Relaxed structures from a DFT study of these cases:
- Sn on Ga's site near the interface of amorphous SiO2 on amorphous InGaZnO4 (model 2)
- Sn on Ga's site with added H near the interface of amorphous SiO2 on amorphous InGaZnO4 (model 2)

They can include metastable forms and reference structures, such as a clean host or a free molecule. Learned potentials proposed many of the starting structures, and made any amorphous part.

A periodic cell (Ga19HIn20O150Si35SnZn20, charge +2), relaxed in r2SCAN:
246
Lattice="11 0 0 0 11 0 0 0 26.7144" pbc="T T T"
In 10.993 9.034 0.034
In 8.412 5.782 0.071
Zn 9.037 1.167 0.235
O 7.009 1.459 0.177
O 3.54 9.036 0.152
O 7.252 3.958 0.548
Zn 10.75 3.52 0.573
O 6.725 6.895 0.753
Zn 5.887 0.151 0.897
O 6.785 9.466 0.911
O 9.752 10.55 0.999
Ga 2.556 10.508 1.073
Zn 2.656 7.545 1.195
O 9.738 7.816 1.28
Zn 2.382 2.546 1.678
O 3.948 6.237 1.687
O 4.239 0.06 1.76
O 9.583 2.443 1.831
O 1.458 9.164 1.786
O 1.046 4.085 1.975
O 1.646 0.844 2.143
O 9.08 5.338 2.096
In 8.493 9.221 2.248
Zn 10.704 6.565 2.329
Zn 10.6 0.712 2.407
In 7.882 3.447 2.574
In 5.713 6.659 2.579
O 3.475 3.299 3.023
O 1.47 6.833 2.952
In 2.808 5.234 3.148
O 6.595 2.018 3.374
Ga 4.548 10.286 3.421
O 7.445 7.656 3.462
O 8.895 10.816 3.529
Ga 1.632 8.594 3.594
In 0.007 3.579 3.69
O 6.74 5.082 3.663
Ga 8.476 6.009 3.814
O 3.528 8.785 3.762
O 6.313 10.177 3.85
Zn 4.817 2.409 4.024
Zn 1.932 0.847 4.22
O 0.17 1.636 4.24
Ga 7.352 0.664 4.401
O 9.147 4.107 4.408
O 4.416 6.266 4.414
O 10.024 6.802 4.422
O 3.857 0.633 4.487
O 0.855 10.002 4.542
Zn 10.066 0.142 5.09
O 1.486 4.653 5.051
Zn 6.856 8.658 5.14
Ga 5.704 5.18 5.343
Ga 3.696 7.694 5.462
O 8.609 1.379 5.622
O 4.565 3.655 5.622
O 1.778 7.779 5.561
In 0.231 6.31 6.034
Ga 2.737 3.647 6.067
O 4.997 8.963 6.096
O 8.232 9.607 6.145
O 6.605 6.787 6.18
O 6.168 0.983 6.262
O 2.33 1.845 6.255
In 8.984 3.285 6.379
O 7.017 4.278 6.441
Ga 1.013 9.481 6.352
In 4.35 0.005 6.463
O 10.923 10.986 6.896
O 3.979 6.557 7.026
O 9.508 5.361 7.146
O 2.59 10.008 7.114
Zn 6.115 2.714 7.212
Zn 7.877 0.429 7.257
Ga 0.832 1.518 7.304
Ga 7.705 5.855 7.335
O 10.825 3.026 7.411
O 10.841 8.357 7.426
Zn 5.434 7.751 7.603
Ga 9.046 8.879 7.57
O 2.727 4.098 7.866
O 8.039 2.299 8.135
O 0.984 6.096 8.145
Ga 2.856 5.929 8.299
O 8.167 7.485 8.432
O 4.357 0.626 8.531
Zn 10.895 4.543 8.584
Zn 3.395 2.493 8.699
O 8.412 10.18 8.813
O 1.67 1.361 9.018
O 5.375 3.083 8.973
O 7.171 5.312 9.104
Ga 0.65 7.83 9.142
In 2.717 10.339 9.116
O 2.558 7.85 9.225
O 5.341 8.285 9.417
Ga 8.642 2.692 9.801
Ga 8.733 6.216 9.848
Ga 5.662 4.659 9.853
O 0.681 9.725 9.933
O 3.905 5.621 9.971
Zn 9.911 10.657 10.011
O 10.077 1.597 10.178
O 9.516 4.428 10.151
O 10.306 7.222 10.223
In 7.192 8.921 10.203
In 5.272 1.216 10.37
Ga 0.834 2.089 10.507
Ga 3.939 7.663 10.548
O 3.618 2.469 10.764
O 1.213 3.918 10.816
O 3.517 10.661 11.034
O 7.355 2.114 11.054
O 7.862 7.086 11.25
O 6.156 10.51 11.269
Sn 3.175 4.212 11.497
O 8.854 9.734 11.503
O 5.641 4.633 11.733
In 1.57 10.159 11.842
Zn 10.656 4.702 11.868
O 2.692 8.328 11.931
O 0.998 1.168 12.088
O 5.151 7.701 12.109
In 9.671 7.929 12.313
In 7.649 0.356 12.431
H 3.984 6.596 12.528
Zn 6.881 3.346 12.602
O 3.219 5.945 12.628
O 10.908 6.333 12.774
In 4.424 9.641 12.75
In 6.673 6.36 12.853
Zn 1.564 7.17 13.121
O 2.696 3.551 13.322
O 6.188 1.794 13.436
O 8.049 4.705 13.419
O 0.418 9.016 13.385
O 10.361 3.536 13.558
O 9.073 0.746 13.763
In 1.01 2.234 13.829
O 2.544 10.416 13.819
O 8.208 7.529 13.874
O 5.659 10.455 14.172
Si 9.157 4.13 14.518
O 5.324 6.117 14.531
In 3.368 5.048 14.582
Si 1.223 9.868 14.568
Si 5.648 0.975 14.744
O 0.241 0.114 14.956
Si 9.584 0.021 15.085
O 4.183 1.517 15.21
O 2.111 6.582 15.157
O 8.996 9.534 15.253
O 8.301 3.039 15.351
Si 8.216 8.131 15.385
O 1.757 2.679 15.626
O 9.79 5.083 15.682
O 4.076 8.186 15.658
Si 5.357 7.192 15.784
O 6.65 8.127 15.827
O 1.53 9.012 15.886
O 6.638 1.171 16.023
Si 3.221 2.38 16.164
Si 2.563 7.801 16.155
O 3.981 3.924 16.271
O 9.239 0.831 16.425
Si 8.027 1.893 16.46
O 8.961 7.32 16.545
Si 9.411 5.866 17.071
O 5.149 6.205 17.056
O 3.101 1.809 17.637
Si 4.714 4.732 17.551
O 2.622 7.504 17.717
O 8.217 5.108 17.859
O 8.06 2.468 17.962
O 5.95 3.849 17.983
O 10.584 6.111 18.154
O 0.714 0.728 18.418
Si 7.471 3.849 18.548
O 3.621 4.817 18.699
Si 1.984 1.706 18.803
O 1.405 3.146 19.244
Si 2.59 7.884 19.297
O 9.849 9.718 19.268
O 3.018 9.413 19.56
Si 10.831 10.995 19.586
Si 10.854 6.505 19.722
O 1.112 7.508 19.796
O 2.875 1.047 19.98
O 3.623 6.984 20.133
O 7.481 3.89 20.154
Si 3.792 5.392 20.221
O 9.9 1.086 20.36
O 9.664 7.366 20.427
O 0.14 5.104 20.503
Si 9.264 8.931 20.614
O 0.946 10.47 20.649
Si 2.544 10.586 20.584
Si 1.254 3.931 20.66
O 5.28 5.156 20.712
O 7.671 8.994 20.97
O 2.658 4.641 21.078
Si 6.544 4.429 21.378
Si 9.365 0.542 21.802
O 0.944 2.796 21.765
O 9.795 9.928 21.843
O 7.743 0.496 21.882
O 3.154 10.526 22.048
Si 7.204 9.974 22.211
O 5.949 3.21 22.253
O 7.33 5.502 22.258
O 5.61 9.853 22.294
O 10.009 1.466 22.958
Si 4.404 10.614 23.042
Si 0.429 2.224 23.176
O 4.923 1.093 23.414
O 9.607 4.975 23.388
O 8.84 7.402 23.377
Si 8.261 5.885 23.519
Si 5.356 2.623 23.617
O 7.793 9.704 23.71
O 1.37 1.196 24.025
O 3.996 3.367 24.171
O 0.451 3.455 24.212
O 0.942 5.986 24.257
Si 8.858 8.675 24.378
O 3.913 9.926 24.409
Si 10.773 4.88 24.473
O 6.496 2.826 24.766
O 3.207 7.352 24.797
O 10.285 9.219 24.831
O 7.553 5.638 24.922
Si 2.051 6.364 25.371
Si 4.008 8.646 25.372
O 5.585 8.287 25.456
Si 1.214 1.26 25.646
Si 3.484 3.523 25.694
O 8.168 8.181 25.798
O 2.761 4.953 25.898
O 10.236 4.909 26.031
O 10.803 1.826 26.216
O 2.4 2.355 26.236
O 1.536 10.798 26.254
Si 6.383 2.915 26.38
Si 6.742 8.234 26.546
O 1.289 7.135 26.577
O 4.772 3.178 26.671

A periodic cell (Ga19HIn20O150Si35SnZn20, charge +2), relaxed in r2SCAN:
246
Lattice="11 0 0 0 11 0 0 0 26.7144" pbc="T T T"
In 10.977 9.023 0.021
In 8.394 5.827 0.089
O 3.47 9.057 0.071
Zn 9.027 1.167 0.227
O 6.996 1.476 0.191
Zn 10.731 3.529 0.595
O 7.231 3.98 0.568
O 6.639 6.912 0.715
Zn 5.869 0.175 0.916
O 6.755 9.481 0.894
O 9.73 10.537 0.976
Ga 2.53 10.493 1.071
Zn 2.659 7.548 1.189
O 9.713 7.791 1.25
Zn 2.374 2.53 1.693
O 3.929 6.235 1.712
O 4.218 0.02 1.767
O 9.581 2.417 1.831
O 1.457 9.14 1.81
O 1.045 4.06 1.997
O 1.617 0.829 2.137
O 9.084 5.337 2.09
In 8.47 9.223 2.216
Zn 10.704 6.577 2.332
Zn 10.568 0.695 2.423
In 7.897 3.442 2.57
In 5.705 6.656 2.583
O 3.493 3.28 3.02
O 1.463 6.808 2.985
In 2.813 5.214 3.179
O 6.619 2.01 3.384
O 7.456 7.643 3.43
Ga 4.57 10.242 3.429
O 8.955 10.786 3.53
O 6.755 5.071 3.643
Ga 1.671 8.565 3.627
In 0.044 3.547 3.733
O 3.571 8.723 3.727
Ga 8.492 5.998 3.812
O 6.362 10.181 3.776
Zn 4.827 2.372 4.019
Zn 1.937 0.779 4.187
O 0.203 1.605 4.293
Ga 7.39 0.649 4.39
O 9.161 4.068 4.391
O 10.038 6.78 4.431
O 3.856 0.597 4.478
O 4.427 6.214 4.458
O 0.956 9.971 4.63
Zn 10.109 0.064 5.134
O 1.536 4.598 5.09
Zn 6.902 8.674 5.095
Ga 5.755 5.126 5.321
Ga 3.748 7.666 5.494
O 8.637 1.312 5.638
O 4.605 3.608 5.64
O 1.841 7.745 5.586
In 0.286 6.312 6.039
O 5.042 8.973 6
Ga 2.781 3.588 6.126
O 6.68 6.741 6.116
O 8.296 9.575 6.121
O 6.168 0.953 6.247
O 2.443 1.764 6.391
In 9.021 3.218 6.364
O 7.072 4.238 6.416
In 4.308 0.026 6.482
Ga 1.129 9.452 6.471
O 10.99 10.93 6.932
O 9.597 5.298 7.071
O 4.025 6.637 7.143
Zn 6.117 2.697 7.186
Zn 7.852 0.383 7.265
Ga 7.805 5.826 7.274
O 2.713 9.851 7.311
Ga 0.879 1.455 7.392
O 10.855 2.969 7.396
Zn 5.633 7.746 7.499
O 10.911 8.308 7.464
Ga 9.113 8.864 7.558
O 2.795 4.049 7.916
O 8.047 2.269 8.15
O 1.065 6.089 8.197
O 8.292 7.412 8.346
Ga 2.935 5.875 8.375
Zn 10.91 4.536 8.51
O 4.478 0.553 8.583
Zn 3.355 2.314 8.722
O 8.443 10.149 8.795
O 5.391 3.076 8.965
O 7.238 5.303 9.032
O 1.624 1.408 9.089
O 5.479 8.68 9.101
Ga 0.671 7.792 9.238
In 3.595 9.645 9.188
O 2.616 7.654 9.633
Ga 8.663 2.731 9.797
Ga 5.744 4.662 9.81
Ga 8.743 6.238 9.832
O 3.938 5.443 10.021
O 0.568 9.551 10.039
Zn 9.947 10.611 9.971
O 9.57 4.424 10.117
In 5.466 1.302 10.299
O 9.99 1.548 10.299
O 10.369 7.065 10.316
In 7.138 9.036 10.255
Ga 0.768 2.003 10.558
O 3.672 2.287 10.808
O 7.379 2.233 11.097
O 1.203 3.757 11.101
O 3.517 10.44 11.091
O 7.871 7.197 11.184
Ga 3.551 7.14 11.261
O 6.217 10.648 11.345
Sn 3.197 4.038 11.439
O 8.849 9.815 11.535
O 5.902 4.798 11.631
In 1.579 10.071 11.793
Zn 10.665 4.8 11.861
O 5.183 7.821 11.916
O 0.978 1.063 12.116
In 9.64 8.005 12.306
In 7.838 0.512 12.385
O 2.841 5.717 12.446
O 2.598 8.253 12.432
Zn 6.714 3.413 12.714
In 6.65 6.474 12.774
In 4.411 9.641 12.823
O 10.697 6.345 12.945
O 4.213 3.584 13.224
Zn 1.342 7.11 13.406
O 0.281 9.137 13.447
O 6.385 1.707 13.538
H 4.048 2.687 13.557
O 10.166 3.594 13.551
O 7.865 4.806 13.585
O 9.319 0.808 13.812
In 0.387 1.959 13.838
O 8.106 7.672 13.857
O 2.501 10.492 13.87
O 5.583 10.402 14.306
In 3.514 5.192 14.407
O 5.297 6.345 14.467
Si 9.016 4.195 14.572
Si 1.212 9.885 14.588
O 1.994 2.972 14.72
Si 5.693 0.923 14.804
O 4.235 1.606 15.138
Si 9.596 0.03 15.207
O 0.268 0.126 15.174
O 2.148 6.53 15.208
O 8.894 9.613 15.31
O 8.218 3.037 15.386
Si 8.154 8.179 15.394
Si 3.089 2.518 15.817
O 9.733 5.053 15.759
Si 5.318 7.281 15.82
O 4.027 8.259 15.777
O 6.628 8.177 15.947
O 1.462 8.947 15.869
O 6.611 1.127 16.133
O 3.861 3.989 16.191
Si 2.524 7.785 16.204
O 9.212 0.892 16.492
Si 7.971 1.923 16.525
O 8.969 7.348 16.494
O 5.083 6.194 17.005
O 2.44 1.913 17.121
Si 9.339 5.901 17.099
Si 4.626 4.726 17.49
O 2.509 7.47 17.761
O 5.877 3.847 17.913
O 8.098 5.197 17.872
O 8.028 2.537 18.006
O 10.498 6.127 18.198
O 0.445 0.718 18.329
Si 7.377 3.91 18.543
Si 1.726 1.71 18.553
O 3.566 4.78 18.669
O 1.24 3.117 19.175
Si 2.506 7.85 19.342
O 9.793 9.672 19.309
O 2.833 1.004 19.501
O 2.965 9.369 19.593
Si 10.711 10.998 19.591
Si 10.777 6.481 19.772
O 1.035 7.487 19.868
O 7.381 3.929 20.146
O 3.542 6.927 20.144
Si 3.71 5.333 20.204
O 9.775 1.07 20.375
Si 2.531 10.695 20.419
O 0.051 5.059 20.516
O 9.591 7.334 20.488
Si 1.152 3.865 20.62
O 0.934 10.608 20.597
Si 9.21 8.904 20.663
O 5.173 5.103 20.759
O 2.566 4.557 21.018
O 7.619 8.98 21.003
Si 6.463 4.406 21.406
O 0.883 2.712 21.718
Si 9.296 0.525 21.834
O 3.223 10.883 21.845
O 7.677 0.478 21.918
O 9.768 9.92 21.862
Si 7.131 9.959 22.233
O 5.913 3.148 22.26
O 7.246 5.471 22.296
O 5.536 9.841 22.273
O 9.956 1.448 22.978
Si 4.338 10.656 22.979
Si 0.388 2.196 23.163
O 9.558 4.972 23.391
O 8.772 7.391 23.37
O 4.952 1.04 23.545
Si 8.205 5.871 23.534
Si 5.349 2.596 23.654
O 7.734 9.69 23.722
O 1.333 1.18 24.023
O 3.978 3.339 24.179
O 0.425 3.454 24.161
O 3.71 9.836 24.215
O 0.904 5.975 24.267
Si 8.807 8.658 24.378
Si 10.733 4.866 24.469
O 6.493 2.858 24.784
O 3.2 7.292 24.793
O 10.242 9.188 24.822
O 7.52 5.639 24.949
Si 3.936 8.655 25.291
Si 2.024 6.335 25.377
O 5.537 8.4 25.404
Si 1.18 1.253 25.646
Si 3.461 3.499 25.701
O 8.113 8.173 25.795
O 2.72 4.92 25.904
O 10.202 4.888 26.027
O 10.775 1.845 26.2
O 2.384 2.324 26.237
O 1.479 10.789 26.262
Si 6.372 2.935 26.399
Si 6.673 8.259 26.52
O 1.279 7.123 26.584
O 4.753 3.172 26.68

A periodic cell (Ga19HIn20O150Si35SnZn20, charge +1, net moment 1 μB), relaxed in r2SCAN:
246
Lattice="11 0 0 0 11 0 0 0 26.7144" pbc="T T T"
In 10.974 9.022 0.028
In 8.399 5.838 0.105
O 3.461 9.054 0.069
Zn 9.023 1.161 0.229
O 6.989 1.476 0.171
Zn 10.717 3.524 0.605
O 7.225 3.985 0.562
O 6.635 6.922 0.711
Zn 5.876 0.194 0.946
O 6.755 9.493 0.89
O 9.729 10.53 0.975
Ga 2.523 10.495 1.076
Zn 2.649 7.544 1.196
O 9.699 7.777 1.237
Zn 2.359 2.524 1.712
O 3.928 6.232 1.699
O 4.214 0.015 1.764
O 9.553 2.403 1.804
O 1.443 9.141 1.803
O 1.03 4.048 2.002
O 1.614 0.824 2.14
O 9.079 5.327 2.089
In 8.463 9.218 2.222
Zn 10.69 6.578 2.347
Zn 10.557 0.699 2.433
In 7.888 3.431 2.571
In 5.698 6.654 2.583
O 3.516 3.292 2.987
O 1.465 6.81 2.959
In 2.814 5.215 3.177
O 6.606 1.988 3.36
O 7.456 7.633 3.425
Ga 4.564 10.235 3.427
O 8.94 10.785 3.525
O 6.744 5.062 3.636
Ga 1.663 8.564 3.627
O 3.564 8.716 3.709
In 0.048 3.563 3.764
Ga 8.483 5.983 3.818
O 6.358 10.169 3.765
Zn 4.82 2.366 4.014
Zn 1.924 0.789 4.225
O 0.175 1.601 4.262
Ga 7.37 0.644 4.402
O 9.143 4.062 4.384
O 4.423 6.212 4.448
O 10.041 6.766 4.414
O 3.857 0.592 4.471
O 0.943 9.974 4.623
Zn 10.09 0.052 5.134
O 1.542 4.604 5.076
Zn 6.901 8.665 5.096
Ga 5.744 5.118 5.32
Ga 3.74 7.661 5.491
O 8.633 1.313 5.634
O 4.594 3.6 5.626
O 1.835 7.744 5.563
O 5.04 8.963 5.988
Ga 2.772 3.581 6.121
In 0.276 6.319 6.05
O 6.674 6.735 6.107
O 8.302 9.57 6.107
O 6.173 0.947 6.226
O 2.393 1.759 6.323
In 9.009 3.218 6.368
O 7.057 4.232 6.414
In 4.315 0.013 6.476
Ga 1.118 9.453 6.466
O 10.979 10.928 6.928
O 9.585 5.298 7.064
O 4.018 6.626 7.131
Zn 6.114 2.687 7.2
Zn 7.854 0.386 7.271
Ga 7.795 5.824 7.275
O 2.709 9.844 7.29
Ga 0.867 1.459 7.384
O 10.853 2.979 7.377
Zn 5.623 7.737 7.5
O 10.907 8.299 7.451
Ga 9.108 8.862 7.556
O 2.798 4.036 7.908
O 8.041 2.269 8.147
O 1.063 6.08 8.187
O 8.285 7.412 8.343
Ga 2.935 5.866 8.375
Zn 10.899 4.532 8.517
O 4.469 0.555 8.564
Zn 3.362 2.317 8.74
O 8.44 10.149 8.79
O 5.387 3.067 8.974
O 7.234 5.302 9.027
O 1.623 1.414 9.072
O 5.474 8.691 9.09
Ga 0.675 7.787 9.236
In 3.579 9.643 9.177
O 2.618 7.646 9.623
Ga 8.652 2.728 9.802
Ga 5.742 4.658 9.814
Ga 8.74 6.234 9.831
O 3.942 5.443 10.02
O 0.58 9.549 10.028
Zn 9.951 10.602 9.966
O 9.559 4.421 10.117
In 5.448 1.276 10.313
O 9.985 1.541 10.28
O 10.372 7.059 10.311
In 7.132 9.03 10.259
Ga 0.76 1.999 10.547
O 3.658 2.274 10.817
O 7.378 2.222 11.107
O 1.179 3.753 11.101
O 3.523 10.454 11.078
O 7.88 7.196 11.19
Ga 3.56 7.14 11.256
Sn 3.177 4.034 11.434
O 6.213 10.626 11.383
O 8.862 9.816 11.534
O 5.93 4.805 11.632
In 1.589 10.07 11.792
Zn 10.655 4.804 11.86
O 5.195 7.816 11.914
O 0.968 1.056 12.106
In 9.65 8.006 12.3
In 7.854 0.512 12.387
O 2.837 5.722 12.448
O 2.612 8.262 12.426
Zn 6.702 3.407 12.716
In 6.66 6.473 12.778
In 4.448 9.658 12.796
O 10.702 6.347 12.951
O 4.234 3.59 13.22
Zn 1.351 7.118 13.394
H 4.066 2.692 13.55
O 0.297 9.133 13.468
O 6.401 1.701 13.562
O 10.161 3.593 13.564
O 7.855 4.801 13.617
O 9.328 0.809 13.83
In 0.399 1.964 13.828
O 8.117 7.673 13.867
O 2.511 10.507 13.871
O 5.574 10.396 14.336
In 3.522 5.202 14.397
O 5.304 6.357 14.481
Si 9.015 4.187 14.585
Si 1.23 9.895 14.595
O 2.007 2.982 14.723
Si 5.702 0.916 14.819
Si 9.612 0.029 15.22
O 0.282 0.13 15.19
O 4.249 1.612 15.158
O 2.16 6.544 15.214
O 8.915 9.609 15.333
O 8.226 3.033 15.415
Si 8.168 8.179 15.401
Si 3.102 2.53 15.816
O 9.741 5.045 15.774
Si 5.333 7.287 15.834
O 4.044 8.264 15.819
O 1.487 8.969 15.888
O 6.644 8.181 15.965
O 6.615 1.117 16.157
O 3.874 3.999 16.197
Si 2.535 7.792 16.211
O 9.219 0.882 16.512
Si 7.978 1.911 16.542
O 8.976 7.343 16.508
O 5.113 6.197 17.025
O 2.451 1.93 17.126
Si 9.347 5.896 17.105
Si 4.64 4.731 17.491
O 2.502 7.463 17.77
O 5.882 3.843 17.93
O 8.11 5.19 17.889
O 8.031 2.526 18.026
O 10.505 6.123 18.208
O 0.455 0.725 18.328
Si 1.734 1.719 18.55
Si 7.384 3.903 18.552
O 3.575 4.787 18.671
O 1.244 3.124 19.178
Si 2.506 7.852 19.344
O 9.799 9.677 19.305
O 2.837 1.011 19.503
Si 10.717 0.004 19.585
O 2.967 9.372 19.593
Si 10.782 6.485 19.777
O 1.035 7.496 19.881
O 7.388 3.929 20.157
Si 3.717 5.339 20.204
O 3.54 6.932 20.153
O 9.779 1.075 20.368
Si 2.534 10.7 20.417
O 0.061 5.066 20.528
O 9.593 7.339 20.489
Si 1.16 3.87 20.623
O 0.937 10.613 20.595
Si 9.214 8.909 20.658
O 5.181 5.117 20.76
O 2.577 4.557 21.02
O 7.622 8.988 20.996
Si 6.463 4.408 21.409
O 0.889 2.712 21.716
Si 9.298 0.532 21.827
O 3.225 10.883 21.843
O 7.678 0.485 21.905
O 9.771 9.927 21.856
Si 7.134 9.966 22.227
O 5.901 3.149 22.253
O 7.243 5.469 22.308
O 5.54 9.847 22.269
O 9.956 1.455 22.97
Si 4.34 10.658 22.979
Si 0.39 2.198 23.162
O 9.56 4.981 23.391
O 8.764 7.399 23.365
O 4.954 1.042 23.541
Si 8.207 5.877 23.542
Si 5.343 2.6 23.653
O 7.742 9.702 23.713
O 1.331 1.179 24.018
O 3.969 3.338 24.173
O 0.426 3.46 24.153
O 3.71 9.836 24.21
O 0.905 5.977 24.26
Si 8.807 8.665 24.378
Si 10.734 4.869 24.472
O 6.491 2.872 24.774
O 3.201 7.294 24.783
O 10.245 9.184 24.82
O 7.529 5.648 24.959
Si 3.933 8.657 25.293
Si 2.025 6.339 25.372
O 5.534 8.406 25.401
Si 1.177 1.253 25.645
Si 3.455 3.498 25.7
O 8.105 8.189 25.789
O 2.72 4.922 25.895
O 10.204 4.887 26.026
O 10.77 1.845 26.186
O 2.379 2.326 26.227
O 1.481 10.79 26.257
Si 6.37 2.94 26.393
Si 6.669 8.271 26.521
O 1.278 7.128 26.573
O 4.751 3.172 26.668

A periodic cell (Ga19HIn20O150Si35SnZn20), relaxed in r2SCAN:
246
Lattice="11 0 0 0 11 0 0 0 26.7144" pbc="T T T"
O 6.995 1.44 0.142
In 8.403 5.779 0.085
In 10.997 9.023 0.063
Zn 9.034 1.151 0.227
O 3.526 9.03 0.153
O 7.255 3.938 0.523
Zn 10.735 3.507 0.603
O 6.697 6.891 0.737
O 6.796 9.471 0.895
Zn 5.902 0.165 0.965
O 9.747 10.536 0.988
Ga 2.55 10.501 1.101
Zn 2.66 7.54 1.232
O 9.732 7.801 1.291
Zn 2.363 2.529 1.711
O 3.952 6.218 1.692
O 4.238 0.034 1.782
O 9.551 2.403 1.789
O 1.447 9.158 1.812
O 1.029 4.054 2.006
O 9.08 5.317 2.087
O 1.633 0.83 2.155
In 8.485 9.223 2.255
Zn 10.57 0.709 2.44
Zn 10.699 6.558 2.36
In 7.892 3.424 2.57
In 5.712 6.649 2.588
O 1.483 6.817 2.941
O 3.528 3.299 2.97
In 2.823 5.217 3.177
O 6.609 1.983 3.351
O 7.467 7.625 3.436
Ga 4.572 10.234 3.443
O 8.935 10.809 3.529
O 6.745 5.052 3.627
Ga 1.649 8.568 3.635
O 3.553 8.721 3.696
In 0.045 3.578 3.769
Ga 8.486 5.971 3.826
O 6.371 10.171 3.751
Zn 4.823 2.365 4.001
O 0.157 1.611 4.241
Zn 1.92 0.808 4.258
Ga 7.364 0.654 4.429
O 9.14 4.061 4.392
O 4.423 6.221 4.429
O 10.057 6.734 4.422
O 3.868 0.596 4.476
O 0.93 9.984 4.614
Zn 10.074 0.061 5.141
O 1.533 4.618 5.052
Zn 6.906 8.665 5.097
Ga 5.733 5.12 5.315
Ga 3.728 7.673 5.472
O 8.639 1.34 5.646
O 4.578 3.606 5.592
O 1.815 7.746 5.552
O 5.036 8.976 5.949
Ga 2.759 3.581 6.083
In 0.242 6.323 6.108
O 6.661 6.734 6.087
O 8.331 9.565 6.069
O 6.188 0.946 6.208
O 2.343 1.771 6.244
In 9.027 3.246 6.403
O 7.042 4.231 6.397
In 4.333 0.019 6.477
Ga 1.098 9.467 6.456
O 10.977 10.951 6.915
O 9.555 5.304 7.109
O 4.019 6.635 7.084
Zn 6.129 2.685 7.218
O 2.703 9.866 7.247
Zn 7.871 0.407 7.29
Ga 7.75 5.813 7.288
Ga 0.863 1.48 7.372
O 10.873 3.019 7.406
O 10.883 8.313 7.432
Zn 5.615 7.749 7.479
Ga 9.067 8.859 7.562
O 2.776 4.051 7.851
O 8.016 2.299 8.123
O 1.065 6.095 8.173
Ga 2.937 5.879 8.329
O 8.226 7.413 8.322
O 4.438 0.622 8.536
Zn 10.986 4.5 8.678
Zn 3.349 2.397 8.761
O 8.386 10.146 8.761
O 1.634 1.415 9.049
O 5.368 3.074 8.954
O 7.121 5.344 9.028
O 5.447 8.797 8.997
Ga 0.667 7.824 9.225
In 3.541 9.722 9.155
O 2.613 7.73 9.548
Ga 8.549 2.73 9.817
Ga 8.698 6.223 9.807
Ga 5.663 4.638 9.866
O 3.904 5.479 9.939
O 0.541 9.591 10.006
Zn 9.856 10.578 9.991
O 9.431 4.424 10.139
O 9.916 1.534 10.166
O 10.332 7.083 10.228
In 7.016 8.976 10.324
In 5.345 1.323 10.369
Ga 0.66 2.016 10.459
O 0.995 3.89 10.656
O 3.646 2.477 10.81
O 3.506 10.615 11.018
O 7.278 2.202 11.067
Ga 3.652 7.209 11.135
O 7.895 7.161 11.19
Sn 2.867 4.119 11.445
O 6.129 10.644 11.35
O 8.757 9.779 11.494
O 5.847 4.804 11.675
O 5.303 7.926 11.711
In 1.571 10.178 11.743
Zn 10.523 4.737 11.902
O 0.896 1.166 12.048
O 3.015 5.889 12.331
In 9.673 8 12.282
O 2.698 8.373 12.305
In 7.731 0.517 12.373
In 4.412 9.698 12.734
O 10.821 6.357 12.836
In 6.673 6.481 12.766
Zn 6.524 3.5 12.96
O 2.413 3.589 13.3
Zn 1.513 7.073 13.284
O 0.296 9.134 13.298
O 6.22 1.702 13.474
O 10.241 3.52 13.541
O 7.97 4.804 13.531
O 9.089 0.763 13.809
In 0.9 2.187 13.833
O 8.146 7.684 13.848
O 2.429 10.574 13.786
H 5.153 4.048 14.015
In 3.688 5.055 14.292
O 5.274 6.66 14.321
O 5.491 10.415 14.296
Si 9.08 4.133 14.536
Si 1.151 9.902 14.49
Si 5.582 0.947 14.783
O 0.203 0.108 15.053
Si 9.564 0.05 15.148
O 2.349 6.537 15.08
O 4.163 1.625 15.209
O 8.186 3.047 15.355
Si 8.193 8.184 15.391
O 8.985 9.576 15.366
O 1.621 2.51 15.664
O 9.791 4.99 15.741
O 1.447 8.903 15.72
Si 5.326 7.413 15.756
O 4.053 8.406 15.854
O 6.677 8.239 15.974
O 6.58 1.128 16.066
Si 3.124 2.43 16.138
Si 2.562 7.8 16.1
O 3.746 4.004 16.271
O 9.198 0.891 16.47
Si 7.945 1.902 16.469
O 8.978 7.284 16.463
O 5.084 6.215 16.849
Si 9.375 5.851 17.058
Si 4.599 4.796 17.441
O 3.096 1.861 17.637
O 2.464 7.49 17.673
O 5.853 3.92 17.879
O 8.144 5.155 17.856
O 7.951 2.505 17.966
O 10.519 6.111 18.177
O 0.697 0.771 18.435
Si 7.35 3.901 18.491
O 3.62 4.929 18.692
Si 1.982 1.748 18.788
Si 2.505 7.918 19.231
O 1.397 3.184 19.252
O 9.845 9.75 19.285
O 2.911 9.462 19.466
Si 10.813 0.041 19.594
Si 10.805 6.516 19.727
O 1.058 7.526 19.813
O 2.86 1.081 19.98
O 7.338 3.934 20.104
O 3.576 7.083 20.096
Si 3.763 5.492 20.204
O 9.864 1.116 20.373
O 9.624 7.389 20.441
O 0.097 5.121 20.523
Si 2.517 10.611 20.547
Si 9.254 8.96 20.622
Si 1.243 3.974 20.66
O 0.92 10.535 20.68
O 5.223 5.285 20.792
O 7.662 9.035 20.982
O 2.628 4.728 21.058
Si 6.475 4.471 21.369
Si 9.363 0.567 21.822
O 0.965 2.833 21.775
O 7.742 0.523 21.938
O 9.784 9.95 21.859
O 3.172 10.481 21.99
O 5.874 3.241 22.232
Si 7.213 9.993 22.245
O 7.342 5.473 22.26
O 5.623 9.857 22.337
O 10.028 1.49 22.965
Si 4.381 10.609 23.029
Si 0.454 2.242 23.18
O 4.867 1.104 23.382
O 9.618 4.968 23.401
O 8.829 7.389 23.376
Si 8.263 5.867 23.522
Si 5.313 2.632 23.599
O 7.813 9.702 23.733
O 1.386 1.201 24.026
O 3.962 3.372 24.174
O 0.478 3.466 24.224
O 0.94 5.996 24.276
Si 8.867 8.652 24.39
O 3.875 9.923 24.392
Si 10.78 4.88 24.494
O 6.468 2.816 24.737
O 3.213 7.346 24.801
O 10.299 9.175 24.846
O 7.556 5.62 24.924
Si 2.054 6.368 25.388
O 5.581 8.316 25.445
Si 3.997 8.654 25.374
Si 1.217 1.256 25.652
Si 3.472 3.521 25.707
O 8.162 8.154 25.799
O 2.757 4.954 25.912
O 10.237 4.9 26.045
O 10.799 1.823 26.198
O 2.394 2.353 26.244
O 1.542 10.797 26.263
Si 6.38 2.901 26.358
Si 6.733 8.236 26.543
O 1.299 7.14 26.592
O 4.773 3.174 26.659
